Relaxed structures from a DFT study of P on In's site in In3AlAs4 (P-43m)

They can include metastable forms and reference structures, such as a clean host or a free molecule. Learned potentials proposed many of the starting structures, and made any amorphous part.

A periodic cell (Al6As24In17P, charge +2), relaxed in r2SCAN+rVV10:
48
Lattice="-5.9727 -5.9727 5.9727 -5.9727 5.9727 5.9727 -5.9727 0 -11.9455" pbc="T T T"
As -7.306 1.606 -7.557
As -10.574 4.607 -7.313
In -8.964 -2.915 -5.97
Al -5.882 0.083 -6.043
In -8.954 3.064 -5.972
Al -11.877 -0.053 -5.931
As -7.342 -1.367 -4.636
As -10.483 1.439 -4.56
As -4.546 1.468 -4.52
As -10.612 -4.368 -4.385
As -13.279 -1.582 -4.383
In -8.948 -0.039 -3.056
P -11.948 -2.975 -2.981
In -2.986 0.003 -2.985
In -11.942 2.987 -2.987
In -14.936 -0.037 -2.913
In -5.994 2.991 -2.938
As -10.609 -1.58 -1.586
As -4.539 -1.448 -1.456
As -13.401 1.441 -1.411
As -7.446 1.381 -1.439
As -10.498 4.526 -1.434
In -8.946 -3.051 -0.031
Al -12.008 -0.053 -0.041
Al -5.982 -0.023 -0.023
In -8.945 2.969 0.012
Al -0.089 0.082 0.069
As -7.423 -1.446 1.389
As -10.498 1.343 1.361
As -13.405 -1.396 1.476
As -4.615 1.449 1.451
As -7.406 4.525 1.457
In -5.944 -2.987 2.934
In -2.978 0.049 2.909
In -11.898 2.984 2.889
In -8.952 -0.033 2.986
In -14.936 0.053 3.064
In -6.015 2.984 3.078
As -7.396 -4.505 4.519
As -4.51 -1.399 4.497
As -13.297 1.449 4.522
As -10.487 -1.443 4.58
As -7.412 1.345 4.615
In -8.968 -3.05 6.002
Al -11.931 -0.026 5.996
In -8.971 2.969 5.96
As -10.466 1.377 7.411
As -7.415 4.524 7.407

A periodic cell (Al6As24In17P), relaxed in r2SCAN+rVV10:
48
Lattice="-5.9727 -5.9727 5.9727 -5.9727 5.9727 5.9727 -5.9727 0 -11.9455" pbc="T T T"
In -8.932 0.018 -8.974
As -7.333 1.469 -7.452
In -8.986 -2.98 -5.957
Al -11.928 -0.014 -5.966
Al -5.955 0.018 -5.979
In -8.931 2.994 -5.99
As -7.394 -1.42 -4.563
As -10.502 1.435 -4.554
As -10.588 -4.499 -4.491
As -13.308 -1.482 -4.505
As -4.547 1.442 -4.53
P -11.945 -2.989 -2.982
In -14.903 -0.029 -2.98
In -8.978 -0.026 -2.997
In -2.986 -0.003 -2.988
In -11.943 2.985 -2.985
In -5.982 2.993 -2.967
As -10.574 -1.466 -1.46
As -16.49 -1.417 -1.41
As -4.538 -1.43 -1.424
As -13.383 1.434 -1.417
As -7.417 1.41 -1.435
As -10.514 4.54 -1.425
In -8.981 -2.984 -0.012
Al -11.957 -0.01 -0.002
Al -5.971 0.002 0
In -8.958 2.975 -0.002
As -13.387 -1.417 1.444
As -7.405 -1.429 1.419
As -10.518 1.417 1.419
As -4.537 1.436 1.427
As -7.405 4.538 1.428
In -5.956 -2.984 2.965
In -14.955 0.021 2.997
In -8.954 -0.001 2.986
In -11.941 2.986 2.981
In -5.968 2.987 2.995
As -7.395 -4.532 4.527
As -4.528 -1.417 4.527
As -13.378 1.436 4.548
As -10.509 -1.424 4.554
As -7.392 1.415 4.558
Al -5.989 -5.954 5.979
In -8.938 -2.987 5.98
Al -11.947 0.001 5.976
In -8.957 2.975 5.971
As -10.493 1.407 7.405
As -7.4 4.537 7.397

A periodic cell (Al6As24In17P, atomic moments summing to 0.9 μB), relaxed in r2SCAN+rVV10:
48
Lattice="-5.9727 -5.9727 5.9727 -5.9727 5.9727 5.9727 -5.9727 0 -11.9455" pbc="T T T"
In -8.855 0.052 -8.986
As -7.211 1.493 -7.463
Al -11.884 0.044 -6.025
In -8.87 2.988 -6.006
In -9.039 -2.982 -5.941
Al -5.976 -0.032 -5.925
As -10.468 1.453 -4.566
As -10.695 -4.48 -4.484
As -13.195 -1.458 -4.53
As -7.436 -1.463 -4.516
As -4.571 1.436 -4.515
In -5.978 -2.996 -2.964
P -11.947 -2.938 -3.003
In -14.861 -0.056 -2.994
In -9.029 -0.059 -2.976
In -2.983 0.011 -2.986
In -11.942 2.979 -2.986
In -6.007 2.992 -2.95
As -16.448 -1.457 -1.447
As -10.699 -1.464 -1.449
As -4.538 -1.425 -1.428
As -7.445 1.387 -1.43
As -13.415 1.451 -1.406
As -10.531 4.524 -1.396
In -9.031 -2.992 -0.03
Al -5.969 -0.002 -0.002
In -8.954 2.971 0.012
Al -12.001 0.039 0.052
As -7.422 -1.446 1.396
As -4.513 1.427 1.421
As -7.404 4.544 1.43
As -13.425 -1.384 1.487
As -10.513 1.431 1.454
In -5.934 -2.979 2.949
In -8.956 -0.023 2.986
In -15.028 0.051 3.018
In -5.954 2.983 2.966
As -7.37 -4.536 4.517
As -4.489 -1.382 4.488
As -7.399 1.436 4.517
As -10.494 -1.444 4.576
As -13.4 1.428 4.556
Al -5.971 5.942 5.932
In -8.889 -2.993 6
Al -11.947 -0.004 5.978
In -8.962 2.972 5.958
As -10.47 1.388 7.402
As -7.386 4.52 7.372

A periodic cell (Al6As24In17P, charge -2), relaxed in r2SCAN+rVV10:
48
Lattice="-5.9727 -5.9727 5.9727 -5.9727 5.9727 5.9727 -5.9727 0 -11.9455" pbc="T T T"
In -8.853 0.068 -9.034
As -7.212 1.452 -7.442
In -9.098 -3.015 -5.951
In -8.857 3.04 -6.034
Al -6.024 -0.053 -5.907
As -10.681 -4.66 -4.643
As -10.473 1.458 -4.607
As -7.514 -1.466 -4.488
As -4.595 1.415 -4.511
As -13.043 -1.626 -4.369
In -14.751 -0.088 -3.122
In -2.981 0.018 -3.005
In -11.936 2.959 -2.991
In -6.005 2.993 -2.952
In -6.026 -2.942 -2.901
In -9.102 -0.034 -2.926
P -11.344 -3.482 -2.516
As -4.536 -1.393 -1.408
As -7.446 1.4 -1.428
As -13.435 1.463 -1.407
As -10.555 4.519 -1.385
As -10.698 -1.316 -1.28
In -9.111 -2.966 -0.052
Al -5.98 0.015 0.018
In -8.974 2.971 0.013
Al -12.017 0.126 0.133
As -4.465 1.456 1.339
As -7.418 -1.45 1.402
As -7.396 4.532 1.422
As -13.426 -1.372 1.528
As -10.542 1.509 1.527
In -5.92 2.935 2.929
In -5.91 -2.955 2.952
In -8.957 -0.009 2.975
In -15.095 0.096 3.024
As -7.384 -4.519 4.486
As -4.494 -1.34 4.493
As -7.38 1.423 4.512
As -10.495 -1.433 4.567
As -13.436 1.438 4.586
Al -5.969 5.874 5.804
In -8.964 2.957 5.937
In -8.783 -2.854 6.023
Al -11.946 0.008 5.968
Al -6.022 -0.037 6.003
As -7.375 4.505 7.339
As -10.473 1.395 7.396
As -10.445 -1.46 10.39

A periodic cell (Al6As24In17P, charge -1, atomic moments summing to 0.5 μB), relaxed in r2SCAN+rVV10:
48
Lattice="-5.9727 -5.9727 5.9727 -5.9727 5.9727 5.9727 -5.9727 0 -11.9455" pbc="T T T"
As -7.309 1.46 -7.436
In -9.043 -2.965 -5.954
Al -5.984 -0.008 -5.955
In -8.928 3.055 -6.006
As -10.499 1.448 -4.594
As -10.656 -4.539 -4.548
As -7.429 -1.451 -4.525
As -4.558 1.437 -4.532
As -13.116 -1.592 -4.39
In -5.987 -2.987 -2.954
In -9.038 -0.039 -2.999
In -2.987 0.012 -3
In -11.94 2.964 -2.973
In -5.981 2.973 -2.956
P -11.258 -3.653 -2.321
As -10.648 -1.423 -1.407
As -4.547 -1.407 -1.428
As -7.448 1.395 -1.441
As -13.447 1.451 -1.419
As -10.527 4.533 -1.414
In -9.008 -2.945 -0.011
Al -5.978 0.016 0.003
Al -12.011 0.054 0.033
In -8.964 2.978 0.001
As -7.386 -1.429 1.434
As -10.531 1.446 1.444
As -4.513 1.479 1.367
As -7.402 4.533 1.43
As -13.383 -1.41 1.479
In -2.94 0.048 2.896
In -5.922 -2.979 2.983
In -15.011 0.041 2.976
In -8.967 -0.006 2.977
In -5.945 2.971 2.982
As -7.421 -4.508 4.514
As -4.514 -1.346 4.509
As -7.41 1.431 4.527
As -10.514 -1.425 4.56
As -13.417 1.437 4.555
Al -6.007 5.957 5.895
In -8.842 -2.858 6.03
Al -11.96 0.011 5.966
Al -6.042 -0.032 6.004
In -8.976 2.977 5.951
As -10.495 1.407 7.394
As -7.384 4.515 7.37
In -8.836 -0.075 8.832
As -10.487 -1.395 10.455

A periodic cell (Al6As24In17P, charge +1, atomic moments summing to 0.5 μB), relaxed in r2SCAN+rVV10:
48
Lattice="-5.9727 -5.9727 5.9727 -5.9727 5.9727 5.9727 -5.9727 0 -11.9455" pbc="T T T"
As -7.308 1.548 -7.522
As -10.479 -1.409 -7.432
As -10.538 4.566 -7.364
In -8.963 -2.958 -5.973
Al -5.911 0.048 -6.016
In -8.935 3.028 -5.988
Al -11.895 -0.04 -5.946
As -7.369 -1.393 -4.604
As -10.486 1.434 -4.561
As -10.586 -4.457 -4.462
As -4.535 1.447 -4.531
As -13.292 -1.537 -4.44
P -11.93 -2.984 -2.988
In -14.921 -0.031 -2.95
In -8.963 -0.035 -3.026
In -2.973 -0.005 -2.989
In -11.935 2.985 -2.992
In -5.98 2.977 -2.959
As -10.588 -1.515 -1.508
As -4.53 -1.438 -1.441
As -13.38 1.431 -1.422
As -7.427 1.391 -1.439
As -10.501 4.534 -1.435
In -8.957 -3.018 -0.022
Al -11.974 -0.025 -0.013
Al -5.974 -0.016 -0.016
In -8.947 2.971 0.001
As -7.409 -1.439 1.404
As -10.504 1.389 1.396
As -4.566 1.432 1.43
As -7.398 4.524 1.44
As -13.384 -1.416 1.453
In -2.959 0.029 2.931
In -11.918 2.992 2.938
In -5.945 -2.983 2.953
In -14.937 0.026 3.018
In -8.957 -0.025 2.985
In -5.985 2.965 3.028
As -7.388 -4.522 4.524
As -13.34 1.438 4.529
As -10.499 -1.442 4.567
As -7.401 1.368 4.584
Al -6.011 -5.938 5.994
In -8.947 -3.023 5.988
Al -11.937 -0.014 5.982
In -8.958 2.966 5.961
As -10.48 1.395 7.405
As -7.4 4.528 7.394

A periodic cell (Al6As24In17P), relaxed in r2SCAN+rVV10:
48
Lattice="-5.9727 -5.9727 5.9727 -5.9727 5.9727 5.9727 -5.9727 0 -11.9455" pbc="T T T"
In -8.948 0.005 -8.925
As -7.295 1.563 -7.519
Al -5.887 0.056 -6.003
In -8.923 3.075 -5.981
In -8.941 -2.91 -5.949
Al -11.852 -0.038 -5.929
As -7.399 -1.317 -4.556
As -10.419 1.424 -4.553
As -10.574 -4.479 -4.48
As -4.504 1.481 -4.546
As -13.268 -1.543 -4.423
P -12.709 -3.773 -3.779
In -5.979 -2.957 -3.031
In -2.994 0.01 -2.98
In -11.943 2.958 -3.027
In -6.015 2.975 -2.998
In -9.037 -0.072 -2.854
In -14.904 -0.042 -2.889
As -10.74 -1.576 -1.583
As -7.4 -4.46 -1.388
As -4.541 -1.436 -1.431
As -13.364 1.444 -1.379
As -7.404 1.414 -1.415
As -10.517 4.511 -1.431
In -9.044 -2.843 -0.066
Al -11.844 -0.026 -0.034
Al -5.955 0.008 0.013
Al -0.034 0.031 0.022
In -8.928 2.99 0.02
As -7.392 -1.422 1.424
As -1.44 -1.435 1.437
As -10.486 1.44 1.441
As -4.52 1.436 1.437
As -13.378 -1.34 1.454
As -7.39 4.552 1.456
In -5.976 -3.033 2.943
In -8.945 -0.006 3.001
In -5.987 2.936 3.002
In -14.928 0.04 3.091
As -7.419 -4.52 4.538
As -4.557 -1.462 4.516
As -10.553 -1.416 4.523
As -7.388 1.369 4.614
As -4.596 4.537 4.562
In -8.973 -2.935 5.965
Al -11.945 0.018 5.977
In -8.956 2.979 5.973
As -10.449 1.374 7.418

A periodic cell (Al6As24In17P, charge -1, atomic moments summing to 0.5 μB), relaxed in r2SCAN+rVV10:
48
Lattice="-5.9727 -5.9727 5.9727 -5.9727 5.9727 5.9727 -5.9727 0 -11.9455" pbc="T T T"
In -8.8 0.035 -8.954
As -10.435 -1.392 -7.461
As -7.238 1.38 -7.309
In -8.875 2.95 -5.986
In -9.066 -3.038 -5.908
Al -5.951 -0.105 -5.882
As -13.201 -1.344 -4.645
As -10.496 1.444 -4.557
As -13.294 4.545 -4.584
As -7.411 -1.52 -4.504
As -4.535 1.416 -4.508
As -10.731 -4.378 -4.368
In -14.82 -0.038 -3.052
In -8.995 -0.062 -3.008
In -2.931 0.011 -2.974
In -11.933 2.982 -2.966
P -12.213 -2.712 -2.719
As -16.387 -1.429 -1.452
As -10.615 -1.46 -1.43
As -4.501 -1.432 -1.431
As -7.401 1.384 -1.443
As -13.406 1.451 -1.407
As -10.484 4.521 -1.405
In -8.982 -3.019 -0.027
Al -17.79 0.035 0.011
Al -11.987 0.016 0.022
Al -5.915 0.013 -0.002
In -8.918 2.965 -0.003
As -7.386 -1.433 1.384
As -10.498 1.424 1.425
As -4.432 1.439 1.408
As -7.367 4.559 1.402
As -13.403 -1.401 1.469
In -5.908 -2.964 2.941
In -15.039 0.067 2.947
In -5.879 3.032 2.921
In -11.949 -2.974 3.002
In -8.923 -0.002 2.966
In -11.927 2.947 3.03
As -7.354 1.5 4.442
As -7.309 -4.542 4.519
As -10.465 -1.437 4.544
As -13.386 1.39 4.541
Al -5.913 0.083 5.843
In -8.825 -2.952 5.967
Al -11.909 0.008 5.954
In -8.899 2.987 5.957
As -10.456 1.422 7.377

A periodic cell (Al6As24In17P, charge -1, atomic moments summing to 0.4 μB), relaxed in r2SCAN+rVV10:
48
Lattice="-5.9727 -5.9727 5.9727 -5.9727 5.9727 5.9727 -5.9727 0 -11.9455" pbc="T T T"
As -7.315 1.326 -7.445
In -8.868 2.984 -6.047
In -9.059 -2.986 -5.927
Al -5.976 -0.057 -5.913
As -10.48 1.465 -4.595
As -10.625 -4.643 -4.528
As -13.22 -1.439 -4.526
As -7.473 -1.433 -4.5
As -4.561 1.442 -4.544
P -12 -3.327 -3.056
In -14.849 -0.018 -3.046
In -3.002 0.012 -2.998
In -11.954 2.972 -3
In -5.991 2.992 -2.975
In -6.019 -2.959 -2.941
In -9.069 -0.018 -2.933
As -10.716 -1.44 -1.483
As -4.558 -1.403 -1.418
As -7.428 1.419 -1.437
As -13.42 1.464 -1.399
As -10.53 4.513 -1.41
In -9.08 -2.896 -0.06
Al -5.981 0.024 0.008
Al -11.922 0.057 0.018
In -8.964 2.967 0.012
As -13.37 -1.405 1.428
As -7.432 -1.425 1.403
As -4.505 1.452 1.393
As -7.415 4.564 1.407
As -10.542 1.48 1.48
In -2.984 -0.023 2.949
In -5.95 3.01 2.929
In -5.982 -2.986 2.952
In -14.954 -0.019 3.007
In -8.971 0.008 2.978
As -7.409 -4.537 4.521
As -4.573 -1.412 4.522
As -7.398 1.473 4.482
As -10.517 -1.42 4.552
As -13.441 1.459 4.57
Al -5.999 0.059 5.938
In -8.98 2.966 5.94
Al -5.996 5.912 5.896
In -8.88 -2.914 6.001
Al -11.968 0.024 5.953
As -10.51 1.415 7.392
As -7.414 4.51 7.362
As -10.469 -1.437 10.46

A periodic cell (Al12As48In35P, charge +2), relaxed in r2SCAN+rVV10:
96
Lattice="5.9727 11.9455 5.9727 5.9727 5.9727 -11.9455 -5.9727 11.9455 -5.9727" pbc="T T T"
As 1.316 19.505 -16.339
In 2.984 17.947 -14.868
As 1.434 16.469 -13.38
As 4.506 25.29 -13.369
As 4.561 13.326 -13.332
Al 0.081 17.958 -11.98
In 3 20.852 -11.954
Al -0.005 11.944 -11.935
In 3.01 14.925 -11.932
Al 5.967 23.883 -11.949
As -1.408 16.543 -10.577
As 1.45 13.355 -10.507
As 4.552 16.505 -10.521
As 1.435 19.362 -10.5
As 4.519 22.466 -10.536
As 7.391 25.313 -10.516
As 4.639 10.384 -10.38
P 5.974 8.978 -8.959
In -0.002 14.956 -8.961
In 5.979 14.961 -8.96
In 3.002 17.923 -8.95
In 5.973 20.913 -8.959
In 2.978 23.891 -8.961
In 5.965 26.86 -8.96
In 2.983 11.943 -8.894
In 0.009 20.918 -8.938
As 4.651 7.561 -7.556
As 7.309 10.377 -7.544
As 1.372 10.537 -7.396
As -1.478 13.402 -7.38
As 4.546 13.404 -7.407
As 1.43 16.507 -7.4
As 7.402 16.509 -7.398
As 4.538 19.37 -7.398
As 1.429 22.477 -7.393
As 7.424 22.475 -7.378
As 4.542 25.314 -7.401
In 2.996 3.001 -5.986
In 2.985 9.039 -5.995
Al 5.906 11.911 -6.014
Al -0.032 11.976 -5.95
In 8.935 14.925 -5.987
In -2.993 15.013 -5.954
In 2.98 14.951 -5.964
Al 5.952 17.921 -5.986
Al 0.026 17.953 -5.967
In 2.979 20.919 -5.963
In 8.946 20.857 -5.966
Al 11.861 17.96 -5.936
As 1.456 7.418 -4.588
As 7.395 13.316 -4.603
As -1.469 10.542 -4.526
As 4.546 10.518 -4.528
As 1.432 13.38 -4.548
As -1.382 16.501 -4.545
As 4.545 16.501 -4.545
As 10.502 16.473 -4.54
As 1.426 19.383 -4.513
As 7.353 19.364 -4.543
As 4.521 22.488 -4.535
In 8.956 17.951 -3.051
In -2.979 5.977 -2.991
In 3.014 6.003 -3.007
In 0.006 8.956 -2.978
In 2.993 11.974 -2.979
In 0.039 14.946 -2.982
In 5.995 14.928 -3.028
In 2.987 17.932 -2.986
In 5.927 20.921 -2.985
In 2.953 23.908 -2.978
In -0.026 20.927 -2.949
As 1.437 4.556 -1.464
As 7.433 16.518 -1.456
As 4.554 7.411 -1.424
As 1.44 10.523 -1.433
As -1.383 13.382 -1.429
As 4.567 13.399 -1.437
As 1.44 16.505 -1.423
As 4.527 19.365 -1.42
As 1.4 22.521 -1.366
Al 0.078 5.946 0.032
In 3.009 8.982 -0.007
Al 0.027 11.946 0.011
Al 5.975 11.961 -0.002
In 3.001 14.945 -0.009
Al 5.978 17.932 -0.027
In 2.963 20.916 0.009
As 1.437 7.433 1.43
As 4.553 10.536 1.435
As 1.438 13.397 1.426
As 7.404 13.397 1.417
As 4.554 16.514 1.412
In 2.99 5.966 2.921
In 2.976 11.952 2.974
In 5.968 14.947 2.958
As 4.539 13.396 4.524

A periodic cell (Al12As48In35P), relaxed in r2SCAN+rVV10:
96
Lattice="5.9727 11.9455 5.9727 5.9727 5.9727 -11.9455 -5.9727 11.9455 -5.9727" pbc="T T T"
As 1.364 19.384 -16.45
In 2.988 11.94 -14.928
In 2.962 17.933 -14.932
As 4.549 13.359 -13.365
As 1.427 16.481 -13.375
As 4.537 19.346 -13.377
As 4.53 25.301 -13.374
Al 0.01 17.92 -11.952
In 2.965 20.9 -11.96
In 3.007 8.951 -11.929
Al 0.004 11.937 -11.942
In -2.985 14.93 -11.947
In 2.987 14.922 -11.944
Al 5.966 17.917 -11.946
Al 5.968 23.883 -11.943
As 4.605 10.466 -10.474
As 1.44 13.354 -10.511
As -1.42 16.488 -10.527
As 4.54 16.49 -10.518
As 1.425 19.346 -10.512
As 7.395 19.345 -10.519
As 4.533 22.454 -10.525
In 3.006 5.989 -8.96
In -0.001 8.958 -8.956
P 5.974 8.957 -8.958
In 3.011 11.925 -8.954
In 8.936 11.926 -8.96
In -0.001 14.919 -8.958
In 5.971 14.934 -8.959
In 2.985 17.917 -8.955
In 5.973 20.907 -8.956
In 2.986 23.887 -8.961
In 5.971 26.868 -8.959
As 4.605 7.44 -7.443
As 1.428 10.519 -7.399
As 7.341 10.473 -7.437
As -1.44 13.372 -7.39
As 4.543 13.377 -7.397
As 1.423 16.487 -7.4
As 7.401 16.49 -7.399
As 4.544 19.346 -7.399
As 1.428 22.461 -7.398
As 7.413 22.455 -7.389
As 4.546 25.311 -7.397
Al 0.006 5.975 -5.974
In 3.004 8.96 -5.992
Al -0.005 11.943 -5.968
Al 5.963 11.936 -5.977
In -3.008 14.929 -5.958
In 2.985 14.935 -5.97
In 8.956 14.925 -5.972
Al -0.005 17.914 -5.972
Al 5.975 17.918 -5.972
Al 11.935 17.92 -5.968
In 2.985 20.902 -5.969
As 1.439 7.406 -4.554
As -1.444 10.525 -4.54
As 4.542 10.515 -4.542
As 1.427 13.373 -4.545
As 7.397 13.362 -4.55
As -1.435 16.486 -4.544
As 4.548 16.492 -4.543
As 10.517 16.485 -4.542
As 1.423 19.343 -4.545
As 7.402 19.347 -4.54
As 4.542 22.462 -4.54
In 2.989 5.968 -2.994
In -0.005 8.957 -2.989
In 5.97 8.957 -2.981
In 2.985 11.947 -2.983
In -0.003 14.93 -2.986
In 5.982 14.935 -2.986
In 2.985 17.917 -2.987
In -0.009 20.895 -2.981
In 2.979 23.887 -2.981
As 1.428 4.543 -1.431
As 4.539 7.397 -1.427
As 1.423 10.518 -1.428
As 4.547 13.376 -1.428
As 1.426 16.488 -1.427
As 7.414 16.501 -1.43
As 4.543 19.345 -1.427
As 1.418 22.46 -1.421
Al 0.009 5.96 0.011
In 2.986 8.962 0
Al 5.971 11.943 0
In 2.986 14.929 0.001
In 2.982 20.903 0.001
As 1.428 7.403 1.429
As 4.545 10.517 1.43
As 7.401 13.371 1.426
As 4.547 16.493 1.423
As 1.428 19.338 1.429
In 2.982 11.947 2.983
In 5.972 14.931 2.981
As 4.546 13.372 4.54

A periodic cell (Al12As48In35P, charge +1, atomic moments summing to 0.5 μB), relaxed in r2SCAN+rVV10:
96
Lattice="5.9727 11.9455 5.9727 5.9727 5.9727 -11.9455 -5.9727 11.9455 -5.9727" pbc="T T T"
As 1.349 19.434 -16.406
In 2.971 17.939 -14.901
As 1.426 16.478 -13.378
As 4.517 25.297 -13.37
As 4.553 13.343 -13.345
Al 0.038 17.948 -11.973
In 2.976 20.88 -11.955
Al 5.932 5.995 -11.924
Al 0.001 11.94 -11.94
In 2.995 14.928 -11.938
Al 5.966 23.883 -11.944
As -1.419 16.522 -10.556
As 1.442 13.357 -10.51
As 7.399 13.393 -10.512
As 4.541 16.501 -10.517
As 1.422 19.357 -10.506
As 4.525 22.461 -10.529
As 7.396 25.312 -10.516
As 4.612 10.429 -10.42
P 5.969 8.971 -8.957
In -0.007 14.941 -8.965
In 5.97 14.951 -8.957
In 2.986 17.924 -8.954
In 5.972 20.91 -8.957
In 2.98 23.89 -8.961
In 5.968 26.864 -8.96
In 2.992 11.94 -8.919
As 4.617 7.509 -7.5
As 7.322 10.433 -7.483
As 1.394 10.53 -7.399
As -1.461 13.388 -7.388
As 4.541 13.395 -7.399
As 1.419 16.499 -7.402
As 7.4 16.501 -7.399
As 4.538 19.359 -7.4
As 1.426 22.471 -7.396
As 7.421 22.462 -7.382
As 4.543 25.312 -7.4
In 2.991 2.991 -5.981
Al 0.006 5.979 -5.988
In 2.99 9.008 -5.99
Al 5.932 11.928 -5.993
Al -0.023 11.961 -5.958
In 2.975 14.947 -5.967
In 8.944 14.927 -5.98
In -3.002 14.971 -5.957
Al 0.003 17.933 -5.97
Al 5.96 17.92 -5.98
In 2.979 20.911 -5.968
In 8.966 20.874 -5.959
As 1.446 7.413 -4.571
As 7.395 13.342 -4.575
As -1.458 10.532 -4.532
As 4.54 10.523 -4.531
As 1.424 13.38 -4.544
As -1.415 16.495 -4.541
As 4.543 16.497 -4.545
As 10.512 16.478 -4.544
As 1.422 19.361 -4.532
As 7.374 19.356 -4.544
As 4.531 22.474 -4.542
In -2.982 5.973 -2.986
In 2.997 5.987 -2.998
In -0.002 8.956 -2.981
In 5.971 8.968 -2.972
In 2.983 11.965 -2.978
In 0.012 14.941 -2.981
In 5.988 14.936 -3.007
In 2.983 17.924 -2.987
In 8.969 17.945 -3.025
In -0.018 20.909 -2.966
In 5.946 20.912 -2.986
In 2.967 23.895 -2.982
As 1.428 4.551 -1.444
As 4.541 7.407 -1.425
As 1.426 10.522 -1.428
As -1.416 13.381 -1.429
As 4.556 13.39 -1.433
As 1.431 16.498 -1.424
As 7.428 16.512 -1.444
As 4.534 19.353 -1.425
As 1.409 22.489 -1.395
Al 0.039 5.952 0.029
In 2.992 8.974 -0.001
Al 0.005 11.948 0.006
Al 5.97 11.952 -0.001
In 2.992 14.94 -0.004
In 2.973 20.908 0.004
As 4.548 10.526 1.434
As 1.429 13.386 1.426
As 7.401 13.382 1.422
As 4.55 16.504 1.418
In 2.97 5.962 2.957
In 2.979 11.951 2.979
In 5.97 14.939 2.97
As 4.544 13.383 4.532

A periodic cell (Al6As24In17P, charge +2), relaxed in HSE06:
48
Lattice="-5.9727 -5.9727 5.9727 -5.9727 5.9727 5.9727 -5.9727 0 -11.9455" pbc="T T T"
As -7.299 1.609 -7.56
As -10.566 4.598 -7.324
In -8.959 -2.912 -5.975
Al -5.886 0.071 -6.03
In -8.957 3.064 -5.97
Al -11.879 -0.039 -5.94
As -7.349 -1.377 -4.62
As -10.486 1.443 -4.558
As -4.54 1.463 -4.525
As -10.611 -4.37 -4.386
As -13.278 -1.575 -4.384
In -8.947 -0.03 -3.058
P -11.945 -2.97 -2.987
In -2.984 -0.002 -2.987
In -11.943 2.995 -2.987
In -14.941 -0.027 -2.913
In -5.99 2.984 -2.947
As -10.612 -1.576 -1.585
As -4.534 -1.445 -1.452
As -13.399 1.443 -1.413
As -7.441 1.385 -1.441
As -10.498 4.53 -1.432
In -8.943 -3.053 -0.027
Al -12.006 -0.038 -0.03
Al -5.984 -0.024 -0.021
In -8.943 2.968 0.009
Al -0.086 0.07 0.06
As -7.422 -1.449 1.393
As -10.493 1.356 1.373
As -4.604 1.444 1.45
As -13.401 -1.401 1.469
As -7.407 4.524 1.452
In -5.95 -2.99 2.945
In -2.981 0.041 2.911
In -11.898 2.982 2.906
In -8.955 -0.041 2.987
In -14.933 0.04 3.061
In -6.012 2.983 3.066
As -7.402 -4.51 4.525
As -4.512 -1.4 4.503
As -13.309 1.444 4.523
As -10.492 -1.449 4.58
As -7.417 1.354 4.602
In -8.971 -3.052 5.999
Al -11.931 -0.024 5.995
In -8.971 2.967 5.96
As -10.472 1.386 7.413
As -7.418 4.528 7.406

A periodic cell (Al6As24In17P, charge +1, net moment 1 μB), relaxed in HSE06:
48
Lattice="-5.9727 -5.9727 5.9727 -5.9727 5.9727 5.9727 -5.9727 0 -11.9455" pbc="T T T"
As -7.308 1.548 -7.522
As -10.479 -1.409 -7.432
As -10.538 4.566 -7.364
In -8.963 -2.958 -5.973
Al -5.911 0.048 -6.016
In -8.935 3.028 -5.988
Al -11.895 -0.04 -5.946
As -7.369 -1.393 -4.604
As -10.486 1.434 -4.561
As -10.586 -4.457 -4.462
As -4.535 1.447 -4.531
As -13.292 -1.537 -4.44
P -11.93 -2.984 -2.988
In -14.921 -0.031 -2.95
In -8.963 -0.035 -3.026
In -2.973 -0.005 -2.989
In -11.935 2.985 -2.992
In -5.98 2.977 -2.959
As -10.588 -1.515 -1.508
As -4.53 -1.438 -1.441
As -13.38 1.431 -1.422
As -7.427 1.391 -1.439
As -10.501 4.534 -1.435
In -8.957 -3.018 -0.022
Al -11.974 -0.025 -0.013
Al -5.974 -0.016 -0.016
In -8.947 2.971 0.001
As -7.409 -1.439 1.404
As -10.504 1.389 1.396
As -4.566 1.432 1.43
As -7.398 4.524 1.44
As -13.384 -1.416 1.453
In -2.959 0.029 2.931
In -11.918 2.992 2.938
In -5.945 -2.983 2.953
In -14.937 0.026 3.018
In -8.957 -0.025 2.985
In -5.985 2.965 3.028
As -7.388 -4.522 4.524
As -13.34 1.438 4.529
As -10.499 -1.442 4.567
As -7.401 1.368 4.584
Al -6.011 -5.938 5.994
In -8.947 -3.023 5.988
Al -11.937 -0.014 5.982
In -8.958 2.966 5.961
As -10.48 1.395 7.405
As -7.4 4.528 7.394

A periodic cell (Al6As24In17P), relaxed in HSE06:
48
Lattice="-5.9727 -5.9727 5.9727 -5.9727 5.9727 5.9727 -5.9727 0 -11.9455" pbc="T T T"
In -8.932 0.018 -8.974
As -7.333 1.469 -7.452
In -8.986 -2.98 -5.957
Al -11.928 -0.014 -5.966
Al -5.955 0.018 -5.979
In -8.931 2.994 -5.99
As -7.394 -1.42 -4.563
As -10.502 1.435 -4.554
As -10.588 -4.499 -4.491
As -13.308 -1.482 -4.505
As -4.547 1.442 -4.53
P -11.945 -2.989 -2.982
In -14.903 -0.029 -2.98
In -8.978 -0.026 -2.997
In -2.986 -0.003 -2.988
In -11.943 2.985 -2.985
In -5.982 2.993 -2.967
As -10.574 -1.466 -1.46
As -16.49 -1.417 -1.41
As -4.538 -1.43 -1.424
As -13.383 1.434 -1.417
As -7.417 1.41 -1.435
As -10.514 4.54 -1.425
In -8.981 -2.984 -0.012
Al -11.957 -0.01 -0.002
Al -5.971 0.002 0
In -8.958 2.975 -0.002
As -13.387 -1.417 1.444
As -7.405 -1.429 1.419
As -10.518 1.417 1.419
As -4.537 1.436 1.427
As -7.405 4.538 1.428
In -5.956 -2.984 2.965
In -14.955 0.021 2.997
In -8.954 -0.001 2.986
In -11.941 2.986 2.981
In -5.968 2.987 2.995
As -7.395 -4.532 4.527
As -4.528 -1.417 4.527
As -13.378 1.436 4.548
As -10.509 -1.424 4.554
As -7.392 1.415 4.558
Al -5.989 -5.954 5.979
In -8.938 -2.987 5.98
Al -11.947 0.001 5.976
In -8.957 2.975 5.971
As -10.493 1.407 7.405
As -7.4 4.537 7.397
